Relaxed structures: amorphous Ti0.6La0.4O1.54N0.17 on 4H-SiC

The learned potential PET-MAD made the insulator by melting and quenching. DFT then relaxed each cell, the stacks only partly.

A cell of the glass alone (La14N6O54Ti21), relaxed in r2SCAN:
95
Lattice="11.216 -0.2017 0.2445 -0.2017 10.6565 0.1779 0.2445 0.1779 11.0318" pbc="T T T"
O 3.772 8.55 0.244
Ti 10.254 0.403 0.271
N 8.623 1.829 0.723
O 10.233 6.937 0.688
O 4.354 2.258 0.92
O 10.076 4.173 0.91
La 7.957 7.088 1.106
O 0.395 0.959 1.248
La 1.545 9.441 1.228
O 6.213 -0.032 1.445
Ti 4.043 7.119 1.448
La 0.717 5.766 1.461
O 7.502 4.628 1.571
N 9.057 9.94 1.7
Ti 7.789 0.539 1.956
O 1.311 3.359 2.036
Ti 8.621 3.357 2.016
O 4.829 5.359 2.109
O 2.458 7.333 2.206
O 5.518 7.918 2.325
Ti 0.759 1.903 2.988
O 7.375 2.154 2.958
O 0.023 8.563 3.026
La 4.735 1.614 3.126
O 2.185 0.777 3.165
O 7.965 7.976 3.346
Ti 9.389 9.352 3.499
O 9.78 3.199 3.592
Ti 6.131 8.978 3.69
O 9.878 5.827 3.767
Ti 4.818 5.074 3.915
O 7.676 10.332 3.936
O 10.538 0.358 3.968
O 0.98 5.463 4.06
O 3.803 3.542 4.191
O 4.925 10.253 4.185
O 3.474 6.053 4.616
Ti 10.961 7.036 4.682
N 1.026 2.932 4.803
Ti 10.627 4.271 4.907
O 6.291 5.024 4.89
Ti 2.298 4.478 5.092
La 8.527 1.54 5.17
O 9.797 8.401 5.243
La 0.922 10.034 5.177
O 5.869 8.133 5.285
La 7.865 6.751 5.478
O 1.174 7.586 5.728
O 6.234 1.85 5.771
N 10.171 5.863 6.285
O 2.907 9.884 6.295
N 9.94 3.186 6.478
La 3.648 7.522 6.476
Ti 0.482 2.643 6.614
O 1.152 4.75 6.629
O 0.463 0.826 6.692
O 3.583 4.453 6.688
La 5.393 10.441 6.763
O 7.949 10.606 7.067
La 5.581 3.404 7.326
Ti 0.436 6.659 7.306
Ti 9.356 4.665 7.644
N 7.553 5.107 7.629
O 7.745 7.93 7.647
O 4.495 1.119 8.074
O 1.738 2.746 8.096
O 5.126 6.603 8.116
O 0.158 8.27 8.135
La 2.286 0.156 8.226
O 2.267 6.431 8.244
Ti 2.561 4.465 8.25
Ti 6.837 6.617 8.583
O 3.568 8.867 8.634
Ti 8.075 9.618 8.58
O 10.627 5.481 8.897
O 6.401 9.771 9.085
O 9.232 3.473 9.214
O 3.943 3.905 9.284
O 9.084 0.42 9.548
O 6.628 2.417 9.66
Ti 3.182 7.557 9.802
Ti 8.372 2.045 9.921
O 9.002 8.4 9.963
O 1.374 4.687 10.172
Ti 10.77 8.116 10.177
La 5.224 0.359 10.335
Ti 10.837 3.955 10.265
O 11.218 2.16 10.354
O 6.869 6.377 10.403
O 0.08 10.052 10.412
O 2.904 0.47 10.502
O 1.571 7.861 10.558
La 2.361 2.661 11.028
O 3.882 6.196 10.966
La 5.645 4.419 11.102

A cell of the glass alone (La14N6O54Ti21), relaxed in r2SCAN:
95
Lattice="11.2166 -0.0179 0.1196 -0.0179 11.1511 0.0294 0.1196 0.0294 11.2769" pbc="T T T"
O 3.808 4.12 0.1
O 9.992 0.415 0.228
O 9.377 5.165 0.24
La 7.513 0.953 0.406
Ti 5.79 9.305 0.498
Ti 11.171 5.582 0.859
Ti 10.548 1.978 1.021
Ti 8.02 4.271 0.961
O 0.387 9.312 1.267
La 1.997 11.049 1.25
Ti 4.112 2.708 1.409
O 5.639 7.703 1.449
O 8.829 2.688 1.503
La 3.14 6.084 1.76
O 0.789 6.769 1.84
N 5.832 2.189 1.867
O 6.211 10.562 1.87
O 0.348 1.328 2.18
O 11.068 4.271 2.321
O 7.209 5.263 2.322
O 3.592 1.073 2.497
O 3.817 3.936 2.69
Ti 0.821 8.416 2.785
Ti 5.313 0.599 2.922
Ti 6.489 6.928 2.917
O 2.704 8.127 3.151
O 1.45 10.227 3.537
O 9.26 10.49 3.724
La 5.896 3.801 3.803
O 5.143 6.226 3.902
Ti 0.386 4.382 4.003
N 7.76 7.708 3.953
O 1.777 5.455 4.074
O 10.713 8.062 4.09
O 4.677 10.214 4.155
Ti 2.976 9.583 4.445
Ti 9.103 8.912 4.457
La 11.025 0.627 4.552
O 5.804 1.4 4.565
O 0.99 2.801 4.635
O 9.108 1.989 4.824
O 10.116 4.683 5.51
O 7.314 4.129 5.692
Ti 5.006 0.189 5.838
La 3.479 6.279 5.823
O 2.93 11.148 5.787
O 4.492 4.029 5.853
O 2.748 8.602 5.926
Ti 8.928 3.067 6.113
La 8.286 6.368 6.173
O 9.039 8.794 6.353
La 2.532 2.623 6.509
O 0.265 10.314 6.457
Ti 5.851 3.083 6.847
O 6.087 10.39 6.805
O 1.559 4.975 6.878
N 4.691 1.635 7.046
O 10.517 2.791 7.224
Ti 2.058 10.169 7.309
O 7.672 2.315 7.402
Ti 11.031 4.768 7.372
O 6.707 7.165 7.508
Ti 10.622 8.901 7.583
N 10.33 6.692 7.762
O 1.804 0.667 8.137
O 3.822 6.49 8.129
O 1.195 8.731 8.246
O 5.741 3.819 8.439
La 7.36 9.231 8.358
O 3.605 9.929 8.461
O 8.333 4.835 8.567
O 2.737 3.19 8.909
N 9.819 9.87 8.889
La 10.754 1.163 9.005
La 1.683 6.488 9.088
Ti 7.556 3.047 9.193
O 11.093 4.656 9.163
La 4.272 0.984 9.301
La 5.867 6.005 9.296
Ti 9.55 6.051 9.435
O 6.448 1.567 9.818
O 8.371 7.347 9.911
Ti 3.886 8.818 9.949
O 8.987 2.343 9.962
O 5.634 8.325 9.982
Ti 2.337 3.369 10.586
O 10.975 6.966 10.721
O 0.616 2.444 10.816
O 3.031 7.466 10.828
O 7.041 4.119 10.86
O 7.503 9.871 10.938
La 9.813 9.023 11.117
O 1.577 5.044 11.218
N 4.237 10.12 11.235
O 3.117 1.778 11.296

A cell of the glass alone (La14N6O54Ti21), relaxed in r2SCAN:
95
Lattice="11.4027 -0.0244 0.1705 -0.0244 11.1856 -0.0943 0.1705 -0.0943 10.8041" pbc="T T T"
Ti 0.019 2.832 0.086
La 3.74 10.451 0.059
O 6.085 3.451 0.188
Ti 11.088 6.134 0.208
O 7.38 6.821 0.217
O 6.081 0.734 0.318
N 5.114 8.407 0.513
La 5.146 5.763 0.636
O 2.88 4.816 0.684
O 3.674 1.747 0.805
Ti 0.647 8.841 0.785
O 11.106 4.469 1.075
O 8.757 1.084 1.358
N 0.294 1.695 1.51
O 0.042 7.202 1.717
O 2.102 9.012 1.733
O 10.694 9.963 1.715
La 8.828 8.067 2.13
Ti 10.344 0.533 2.224
Ti 4.905 8.532 2.32
La 7.024 2.874 2.426
O 6.237 4.971 2.4
O 4.415 10.326 2.437
La 2.491 2.68 2.583
O 3.98 6.994 2.722
O 6.496 8.043 3.113
O 4.935 1.716 3.461
La 1.715 7.487 3.616
O 9.099 3.627 3.741
O 2.344 0.832 3.881
O 9.534 6.566 3.871
O 8.471 9.505 3.969
O 10.24 0.448 4.076
Ti 3.852 10.954 4.146
O 0.805 4.919 4.181
Ti 10.215 4.946 4.209
La 5.303 5.756 4.355
O 6.357 3.587 4.637
O 2.793 9.584 4.602
N 3.453 3.716 4.706
O 0.084 8.618 4.844
Ti 6.806 8.889 4.898
Ti 4.878 2.535 5.058
O 5.415 9.988 5.068
La 0.747 10.795 5.089
Ti 8.88 10.873 5.229
O 3.021 6.391 5.437
O 7.641 0.948 5.477
Ti 2.133 4.788 5.534
O 6.335 7.378 5.765
O 4.168 0.93 5.934
O 9.792 5.026 5.987
La 8.146 3.173 6.09
La 9.95 7.591 6.294
O 7.785 9.627 6.323
O 10.096 10.746 6.614
O 5.121 5.179 6.772
O 0.57 6.231 6.937
O 1.715 3.722 7.005
O 10.065 2.187 7.054
O 5.864 2.658 7.128
La 6.184 0.049 7.349
O 1.366 0.074 7.549
La 4.563 7.436 7.451
La 2.907 1.863 7.759
La 10.887 4.147 8.021
O 2.322 8.573 7.952
Ti 5.803 4.313 8.095
O 7.725 4.508 8.138
Ti 9.884 0.85 8.345
O 11.153 8.354 8.323
Ti 1.428 6.977 8.369
Ti 0.929 9.869 8.546
N 8.373 7.684 8.584
O 3.084 6.057 8.679
O 5.636 9.218 8.737
N 8.131 0.75 8.857
O 4.519 0.792 9.092
O 5.978 6.145 9.123
O 4.295 3.594 9.199
O 10.542 10.54 9.315
O 0.89 5.227 9.446
Ti 8.077 6.02 9.356
Ti 9.573 8.834 9.517
O 10.518 2.181 9.673
Ti 2.651 4.501 9.804
O 1.771 2.816 9.861
O 9.797 5.457 9.853
Ti 6.703 8.356 9.995
O 1.193 7.421 10.246
O 1.599 10.072 10.215
Ti 5.11 2.062 10.441
N 8.05 9.541 10.636
Ti 7.957 0.238 10.679
O 10.205 7.834 10.861

A cell of the glass alone (La14N6O54Ti21), relaxed in r2SCAN:
95
Lattice="10.5251 0.4013 0.2249 0.4013 11.1936 -0.313 0.2249 -0.313 11.3235" pbc="T T T"
O 2.217 3.098 0.134
La 3.503 7.953 0.094
La 6.879 1.234 0.256
O 7.619 8.57 0.379
O 7.875 3.388 0.529
La 3.188 0.704 0.579
O 0.96 0.49 0.898
Ti 3.364 4.183 1.177
O 7.373 5.735 1.302
La 10.474 6.823 1.305
O 4.567 2.485 1.368
O 2.04 5.367 1.601
O 1.769 7.893 1.708
O 3.591 9.981 1.737
O 8.161 11.156 1.786
O 4.919 7.134 1.874
Ti 7.889 9.342 2.029
La 0.864 10.026 2.078
O 9.579 8.832 2.162
Ti 8.085 4.008 2.26
O 9.578 5.072 2.644
N 9.385 2.507 2.696
Ti 6.395 6.443 2.676
O 6.754 2.36 2.86
O 4.182 4.455 2.915
Ti 4.966 2.715 3.227
O 7.381 7.874 3.251
O 6.098 9.98 3.309
Ti 4.176 10.412 3.38
Ti 8.276 1.357 3.486
La 3.067 6.686 3.456
O 6.854 4.78 3.671
N 4.049 1.124 3.879
O 9.728 11.087 3.939
O 2.253 10.532 3.999
O 5.497 6.753 4.478
Ti 6.014 8.63 4.605
La 10.304 3.929 4.729
N 1.716 5.083 4.771
N 4.202 9.076 4.897
O 1.728 7.836 5.111
O 8.442 2.129 5.225
N 4.715 3.268 5.23
Ti 5.642 4.953 5.285
O 9.769 6.546 5.415
O 1.985 2.523 5.601
Ti 2.392 9.63 5.601
Ti 3.805 1.652 5.692
Ti 0.85 6.43 5.899
Ti 9.509 0.372 6.02
Ti 2.73 4.289 6.056
O 4.097 5.627 6.23
O 0.572 9.982 6.197
O 6.77 8.76 6.278
O 6.768 5.043 6.655
O 2.684 0.187 6.806
O 5.359 1.022 6.835
N 8.503 11.206 6.843
O 10.347 1.864 6.903
O 9.471 4.484 7.078
La 8.295 6.914 7.114
La 7.637 2.645 7.337
O 1.674 5.225 7.359
Ti 1.411 1.541 7.548
O 2.649 8.923 7.516
O 3.285 2.658 7.627
La 4.504 7.583 7.596
Ti 6.948 10.511 7.555
O 10.573 7.681 7.784
O 5.105 9.838 8.082
Ti 4.876 1.712 8.515
Ti 3.345 10.396 8.534
O 0.851 2.846 8.837
Ti 9.85 4.544 8.824
O 7.868 9.279 8.784
La 10.302 10.147 8.775
O 1.166 0.22 8.9
O 5.572 3.317 8.997
O 6.428 0.762 9.132
Ti 1.109 6.747 9.051
O 8.577 5.937 9.207
O 2.968 6.597 9.309
O 8.663 3.32 9.359
La 2.861 4.096 9.462
O 3.665 0.914 9.596
O 5.783 7.344 9.771
O 0.569 5.222 9.973
O 3.253 9.612 10.123
O 0.648 7.993 10.19
Ti 6.834 8.773 10.273
La 6.873 4.851 10.468
O 9.113 0.441 10.661
O 5.996 10.143 11.014
O 4.451 4.793 11.2
La 10.569 2.116 11.295

A cell of the glass alone (La14N6O54Ti21), relaxed in r2SCAN:
95
Lattice="10.7693 0.0042 0.2233 0.0042 10.9524 0.2779 0.2233 0.2779 11.1256" pbc="T T T"
O 6.857 9.229 0.448
O 5.234 4.543 0.495
La 4.356 0.293 0.672
N 10.55 3.401 0.682
La 0.889 8.878 0.678
Ti 0.907 1.866 0.786
O 7.899 4.34 0.844
O 2.39 4.955 0.977
O 7.859 7.058 1.313
O 2.683 1.765 1.489
O 5.964 2.154 1.518
O 2.851 7.612 1.772
Ti 6.474 8.336 2.127
O 9.659 9.118 2.094
La 8.691 2.548 2.164
O 4.884 9.326 2.167
O 2.104 10.145 2.234
Ti 7.012 5.473 2.325
O 0.182 6.779 2.26
O 8.097 0.323 2.404
La 4.007 3.625 2.352
O 0.177 1.514 2.496
N 5.606 6.737 2.455
Ti 1.906 6.57 2.89
Ti 9.409 7.673 3.149
Ti 1.982 0.66 3.296
Ti 3.419 9.096 3.319
O 6.093 4.265 3.441
O 3.014 5.329 3.743
N 8.276 6.004 3.743
O 7.339 8.714 3.752
O 3.709 10.95 3.868
O 2.196 2.333 4.113
O 1.916 7.949 4.097
Ti 7.614 10.545 4.24
O 8.673 3.242 4.312
O 6.155 0.514 4.357
O 10.077 8.214 4.713
O 4.375 8.615 4.829
La 5.553 6.542 5.01
N 1.204 10.652 5.026
Ti 8.852 4.971 5.192
La 10.483 1.861 5.281
O 8.637 0.297 5.383
O 10.718 4.446 5.421
La 6.695 2.533 5.518
Ti 0.717 8.941 5.479
La 2.49 4.035 5.647
O 7.091 4.87 6.129
O 4.436 2.763 6.2
La 4.38 10.663 6.162
O 3.934 5.799 6.758
O 0.928 2.732 6.936
O 8.961 3.087 6.911
O 1.732 8.022 6.894
O 6.679 10.028 7.018
N 9.298 5.832 7.11
O 10.118 9.41 7.08
O 6.628 7.129 7.186
Ti 10.453 4.338 7.416
O 1.267 5.438 7.539
Ti 8.581 10.362 7.518
O 3.024 0.251 7.841
O 6.674 1.912 7.795
Ti 2.682 6.594 7.814
Ti 7.614 5.667 7.882
O 4.441 8.894 7.918
Ti 6.257 8.59 8.18
N 9.209 0.716 8.435
La 4.672 3.428 8.409
Ti 8.237 2.364 8.562
La 0.985 1.162 8.661
La 10.532 7.731 8.719
O 8.06 9.036 8.835
O 6.88 4.297 8.96
Ti 2.974 9.562 9.044
O 9.826 3.766 9.162
O 3.225 5.202 9.4
O 2.635 7.623 9.411
O 1.143 9.739 9.367
O 8.562 6.376 9.675
O 6.157 7.679 9.873
O 2.049 2.841 10.166
O 0.382 5.871 10.219
O 5.217 2.28 10.267
O 8.052 2.245 10.552
Ti 1.823 4.675 10.569
Ti 7.992 7.9 10.638
Ti 9.681 4.759 10.737
O 9.673 8.687 10.71
O 3.575 9.893 10.684
O 0.416 0.702 11.019
Ti 6.489 3.322 11.12
La 4.337 6.853 11.079
La 8.848 10.922 11.366

A cell of the glass alone (La14N6O54Ti21), relaxed in r2SCAN:
95
Lattice="11.3085 0.1357 -0.058 0.1357 11.2222 0.1215 -0.058 0.1215 10.8566" pbc="T T T"
La 2.321 4.441 0.236
O 4.922 5.515 0.166
O 7.174 7.328 0.618
O 10.825 9.185 0.62
Ti 6.632 5.227 0.666
O 2.271 8.574 0.672
O 4.781 0.469 0.848
O 8.692 0.83 0.833
O 6.419 3.425 0.882
Ti 0.817 7.614 1.228
O 9.207 4.253 1.391
La 10.754 2.17 1.657
N 1.808 2.588 1.699
O 2.129 6.166 1.878
La 6.756 1.428 2.097
O 5.181 7.753 2.34
Ti 10.307 9.695 2.359
Ti 7.168 7.428 2.458
O 7.049 5.638 2.589
O 8.97 7.758 2.808
N 11.398 11.047 2.797
Ti 8.413 4.095 3.074
N 0.182 8.084 3.065
O 9.022 2.333 3.185
O 8.63 10.52 3.256
Ti 2.208 2.492 3.434
Ti 2.244 5.842 3.63
O 6.751 3.331 3.709
O 2.979 0.829 3.828
O 3.087 4.215 3.957
Ti 10.242 6.937 3.961
O 0.504 2.44 4.141
O 9.389 5.227 4.107
Ti 4.799 8.073 4.119
O 6.769 8.489 4.125
O 6.041 0.295 4.184
O 0.536 5.674 4.19
O 3.034 7.348 4.227
La 1.775 9.61 4.352
O 4.148 9.684 4.364
Ti 7.41 10.192 4.524
La 9.995 0.888 4.89
Ti 4.183 0.369 5.174
La 5.465 4.094 5.341
O 5.319 6.884 5.553
O 9.944 7.45 5.687
O 9.17 2.941 5.927
La 0.162 4.077 5.916
N 4.524 1.955 6.038
O 0.291 10.333 5.961
O 8.32 10.781 5.964
N 2.723 0.153 6.631
O 7.406 5.48 6.675
O 5.284 10.31 6.7
O 2.223 3.35 6.942
O 1.591 5.815 6.885
O 2.502 8.768 6.93
O 11.123 1.556 7.113
Ti 8.934 6.702 7.083
Ti 5.879 6.815 7.247
La 6.708 0.699 7.273
O 6.716 3.029 7.337
Ti 8.465 3.813 7.255
Ti 1.082 11.081 7.43
Ti 3.21 1.842 7.476
N 9.845 5.105 7.531
O 4.766 5.212 7.568
O 7.421 7.79 7.722
Ti 3.888 9.578 7.691
Ti 2.921 5.006 7.909
La 0.872 7.542 8.26
O 4.801 7.951 8.273
O 4.583 1.29 8.665
O 9.784 7.429 8.656
O 0.783 9.904 8.822
O 1.653 1.223 8.876
O 9.123 2.767 8.898
Ti 0.005 2.108 8.966
O 8.723 10.968 8.955
O 3.296 3.631 9.189
O 2.56 6.216 9.272
La 5.614 3.478 9.389
O 3.683 10.136 9.538
O 6.738 1.303 9.823
La 8.324 8.849 9.763
Ti 8.625 1.178 9.912
O 0.33 3.66 9.862
O 7.368 5.226 9.858
La 9.758 5.23 10.055
O 10.746 1.162 10.235
O 6.204 9.77 10.238
Ti 5.227 11.31 10.217
La 4.475 7.985 10.777
La 1.539 10.808 10.809
O 0.207 6.49 10.889

A periodic stack with two interfaces, and hydrogen caps where the channel is cut (C120H24La14N8O63Si120Ti21), relaxed in r2SCAN:
370
Lattice="9.2284 5.328 0 -9.2284 5.328 0 0 0 44.3376" pbc="T T T"
Si -4.603 2.682 0.041
Si -1.547 2.68 0.006
Si 1.568 2.666 0.018
Si 4.621 2.671 0
Si -0.001 5.269 0.022
Si 3.068 5.344 0.018
Si 6.102 5.374 0.05
C -0.001 1.785 0.581
C 3.095 1.786 0.633
C -4.612 4.446 0.63
C -1.556 4.443 0.64
C 1.552 4.435 0.645
C 4.596 4.441 0.637
C 7.656 4.423 0.582
C -7.693 4.486 0.611
C -3.072 7.094 0.59
C 0.039 7.08 0.603
C 3.077 7.125 0.61
C -3.068 1.801 0.663
Si -3.072 1.782 2.533
Si 0.001 1.776 2.496
Si -4.614 4.44 2.514
Si -1.545 4.441 2.519
Si 1.543 4.44 2.522
Si 4.609 4.436 2.521
Si -7.69 4.45 2.497
Si -6.149 7.105 2.514
Si -3.076 7.1 2.499
Si 0.01 7.098 2.499
Si 3.074 7.108 2.507
Si -1.545 9.762 2.494
C -1.538 0.888 3.142
C 1.538 0.888 3.142
C -6.152 3.552 3.142
C -3.076 3.552 3.142
C 0 3.552 3.142
C 3.076 3.552 3.142
C 6.152 3.552 3.142
C -4.614 6.216 3.142
C -1.538 6.216 3.142
C 1.538 6.216 3.142
C 4.614 6.216 3.142
C 0 8.88 3.142
Si -1.538 0.888 5.036
Si 1.538 0.888 5.036
Si -6.152 3.552 5.036
Si -3.076 3.552 5.036
Si 0 3.552 5.036
Si 3.076 3.552 5.036
Si 6.152 3.552 5.036
Si -4.614 6.216 5.036
Si -1.538 6.216 5.036
Si 1.538 6.216 5.036
Si 4.614 6.216 5.036
Si 0 8.88 5.036
C -3.076 1.776 5.666
C 0 1.776 5.666
C 3.076 1.776 5.666
C -7.69 4.44 5.666
C -4.614 4.44 5.666
C -1.538 4.44 5.666
C 1.538 4.44 5.666
C 4.614 4.44 5.666
C 7.69 4.44 5.666
C -3.076 7.104 5.666
C 0 7.104 5.666
C 3.076 7.104 5.666
Si -3.076 1.776 7.554
Si 0 1.776 7.554
Si 3.076 1.776 7.554
Si -7.69 4.44 7.554
Si -4.614 4.44 7.554
Si -1.538 4.44 7.554
Si 1.538 4.44 7.554
Si 4.614 4.44 7.554
Si 7.69 4.44 7.554
Si -3.076 7.104 7.554
Si 0 7.104 7.554
Si 3.076 7.104 7.554
C 0 0 8.178
C -4.614 2.664 8.178
C -1.538 2.664 8.178
C 1.538 2.664 8.178
C 4.614 2.664 8.178
C -6.152 5.328 8.178
C -3.076 5.328 8.178
C 0 5.328 8.178
C 3.076 5.328 8.178
C 6.152 5.328 8.178
C -1.538 7.992 8.178
C 1.538 7.992 8.178
Si 0 0 10.071
Si -4.614 2.664 10.071
Si -1.538 2.664 10.071
Si 1.538 2.664 10.071
Si 4.614 2.664 10.071
Si -6.152 5.328 10.071
Si -3.076 5.328 10.071
Si 0 5.328 10.071
Si 3.076 5.328 10.071
Si 6.152 5.328 10.071
Si -1.538 7.992 10.071
Si 1.538 7.992 10.071
C -3.076 1.776 10.702
C 0 1.776 10.702
C 3.076 1.776 10.702
C -7.69 4.44 10.702
C -4.614 4.44 10.702
C -1.538 4.44 10.702
C 1.538 4.44 10.702
C 4.614 4.44 10.702
C 7.69 4.44 10.702
C -3.076 7.104 10.702
C 0 7.104 10.702
C 3.076 7.104 10.702
H -3.076 1.776 11.772
H 0 1.776 11.772
H 3.076 1.776 11.772
H -7.69 4.44 11.772
H -4.614 4.44 11.772
H -1.538 4.44 11.772
H 1.538 4.44 11.772
H 4.614 4.44 11.772
H 7.69 4.44 11.772
H -3.076 7.104 11.772
H 0 7.104 11.772
H 3.076 7.104 11.772
H -3.076 1.776 15.632
H 0 1.776 15.632
H 3.076 1.776 15.632
H -7.69 4.44 15.632
H -4.614 4.44 15.632
H -1.538 4.44 15.632
H 1.538 4.44 15.632
H 4.614 4.44 15.632
H 7.69 4.44 15.632
H -3.076 7.104 15.632
H 0 7.104 15.632
H 3.076 7.104 15.632
C -3.076 1.776 16.702
C 0 1.776 16.702
C 3.076 1.776 16.702
C -7.69 4.44 16.702
C -4.614 4.44 16.702
C -1.538 4.44 16.702
C 1.538 4.44 16.702
C 4.614 4.44 16.702
C 7.69 4.44 16.702
C -3.076 7.104 16.702
C 0 7.104 16.702
C 3.076 7.104 16.702
Si 0 0 17.333
Si -4.614 2.664 17.333
Si -1.538 2.664 17.333
Si 1.538 2.664 17.333
Si 4.614 2.664 17.333
Si -6.152 5.328 17.333
Si -3.076 5.328 17.333
Si 0 5.328 17.333
Si 3.076 5.328 17.333
Si 6.152 5.328 17.333
Si -1.538 7.992 17.333
Si 1.538 7.992 17.333
C 0 0 19.227
C -4.614 2.664 19.227
C -1.538 2.664 19.227
C 1.538 2.664 19.227
C 4.614 2.664 19.227
C -6.152 5.328 19.227
C -3.076 5.328 19.227
C 0 5.328 19.227
C 3.076 5.328 19.227
C 6.152 5.328 19.227
C -1.538 7.992 19.227
C 1.538 7.992 19.227
Si -3.076 1.776 19.85
Si 0 1.776 19.85
Si 3.076 1.776 19.85
Si -7.69 4.44 19.85
Si -4.614 4.44 19.85
Si -1.538 4.44 19.85
Si 1.538 4.44 19.85
Si 4.614 4.44 19.85
Si 7.69 4.44 19.85
Si -3.076 7.104 19.85
Si 0 7.104 19.85
Si 3.076 7.104 19.85
C -3.076 1.776 21.738
C 0 1.776 21.738
C 3.076 1.776 21.738
C -7.69 4.44 21.738
C -4.614 4.44 21.738
C -1.538 4.44 21.738
C 1.538 4.44 21.738
C 4.614 4.44 21.738
C 7.69 4.44 21.738
C -3.076 7.104 21.738
C 0 7.104 21.738
C 3.076 7.104 21.738
Si -1.538 0.888 22.368
Si 1.538 0.888 22.368
Si -6.152 3.552 22.368
Si -3.076 3.552 22.368
Si 0 3.552 22.368
Si 3.076 3.552 22.368
Si 6.152 3.552 22.368
Si -4.614 6.216 22.368
Si -1.538 6.216 22.368
Si 1.538 6.216 22.368
Si 4.614 6.216 22.368
Si 0 8.88 22.368
C -1.538 0.888 24.262
C 1.538 0.888 24.262
C -6.152 3.552 24.262
C -3.076 3.552 24.262
C 0 3.552 24.262
C 3.076 3.552 24.262
C 6.152 3.552 24.262
C -4.614 6.216 24.262
C -1.538 6.216 24.262
C 1.538 6.216 24.262
C 4.614 6.216 24.262
C 0 8.88 24.262
Si 0.002 1.775 24.905
Si -7.695 4.443 24.888
Si -4.612 4.44 24.882
Si -1.535 4.434 24.89
Si 1.534 4.439 24.914
Si 4.613 4.437 24.883
Si -6.152 7.103 24.901
Si -3.074 7.101 24.9
Si 0.002 7.101 24.892
Si 3.072 7.1 24.884
Si 6.153 7.1 24.883
Si -1.539 9.764 24.888
C 0.005 1.769 26.804
C -7.701 4.446 26.78
C -4.613 4.435 26.761
C -1.536 4.419 26.77
C 1.527 4.438 26.823
C 4.607 4.429 26.768
C -6.148 7.096 26.809
C -3.069 7.091 26.814
C 0.002 7.098 26.781
C 3.064 7.096 26.775
C 6.154 7.085 26.77
C -1.543 9.755 26.776
Si -1.538 2.646 27.386
Si -6.15 5.317 27.369
Si -3.065 5.296 27.401
Si -0.024 5.326 27.443
Si 3.068 5.327 27.395
Si 6.151 5.309 27.383
Si 9.207 5.323 27.417
Si -4.609 7.981 27.401
Si -1.523 7.987 27.406
Si 1.53 7.993 27.378
Si 4.613 7.974 27.369
Si 1.542 2.655 27.486
O -6.139 5.223 29.049
O -2.982 5.218 29.04
O 6.093 5.244 29.039
O 1.576 8.125 29.034
O -1.619 2.579 29.053
N -4.647 2.725 29.08
O 1.573 2.653 29.093
O 4.636 2.753 29.069
O 3.188 5.32 29.058
O 9.077 5.272 29.059
O -0.147 5.374 29.072
O -1.422 7.95 29.061
Ti 4.575 4.446 29.895
Ti -6.041 3.608 29.982
Ti -3.161 3.412 30.187
Ti -1.725 6.397 30.321
Ti -1.247 1.011 30.387
Ti 0.07 8.762 30.383
La 0.739 4.026 30.779
O -4.654 4.156 31.125
La -5.658 6.64 31.104
O 3.189 3.61 31.186
N -2.736 1.934 31.296
O -1.788 4.656 31.309
N -0.352 7.282 31.325
O 1.728 9.175 31.34
O 0.01 1.779 31.36
O 8.141 4.7 31.398
N -3.191 6.845 31.453
O 5.195 4.881 31.586
O 1.814 5.282 32.58
Ti 3.557 4.809 32.666
Ti -2.94 5.379 32.732
La -2.54 8.69 32.894
Ti 5.784 7.174 33.021
O 3.979 6.691 33.09
O 2.145 1.423 33.239
O -4.727 5.578 33.224
La 1.604 7.574 33.25
La 0.02 0.518 33.497
O -3.091 3.518 33.648
O 4.213 3.605 33.898
O -0.439 8.717 33.938
O -2.104 6.354 34.035
O 6.691 5.881 34.071
Ti -6.04 5.877 34.423
O -0.37 2.594 34.665
N -7.112 4.478 34.981
O 0.63 6.494 35.125
Ti -0.862 7.47 35.367
Ti 3.811 3.484 35.785
O -5.412 6.907 35.847
La -2.299 4.145 35.889
O 4.556 5.225 35.944
O -2.285 9.041 35.892
O 2.079 3.775 36.015
Ti 6.305 5.489 36.008
Ti 0.578 2.558 36.144
O -2.685 1.866 36.698
Ti -7.878 4.551 36.736
O -1.532 6.372 36.749
N 0.409 0.832 36.83
O 0.221 8.415 36.802
O -0.371 3.586 37.303
O -3.965 4.458 37.348
La 0.894 5.731 37.462
O 4.295 3.239 37.706
O 3.243 6.017 38.133
O -6.703 4.52 38.213
O 6.206 5.138 38.226
La -4.991 6.267 38.269
La -1.637 8.235 38.336
Ti 4.466 4.792 38.623
La 4.233 8.174 38.629
La -1.284 1.574 38.846
O 0.047 6.878 39.165
O -0.706 9.907 39.777
O -3.244 7.27 40.185
N -1.487 3.866 40.339
O -4.353 4.694 40.378
O 5.767 7.258 40.39
O 0.264 1.802 40.511
O 4.414 4.644 40.491
N -5.944 7.124 40.497
O 1.526 4.238 40.575
O 3.111 7.247 40.589
La -7.736 5.206 41.094
La 0.833 6.581 41.278
Ti -0.063 3.349 41.414
Ti 2.977 3.385 41.383
Ti -2.954 3.633 41.365
La 6.947 4.071 41.434
Ti -4.373 6.381 41.374
Ti 4.368 6.499 41.582
O -3.152 5.253 42.647
O -4.511 2.648 42.723
O 1.649 2.714 42.704
O 4.623 2.679 42.654
O -1.593 2.791 42.682
O -0.003 5.011 42.742
O 9.059 5.264 42.672
O 3.094 5.386 42.685
O -5.995 5.452 42.687
O -1.402 7.79 42.687
O 1.554 8.226 42.688
O 5.883 5.538 42.765
Si -3.083 5.315 44.317
Si 9.191 5.322 44.291
Si -6.126 5.351 44.309
Si -1.498 7.932 44.311
Si 1.55 8.059 44.303
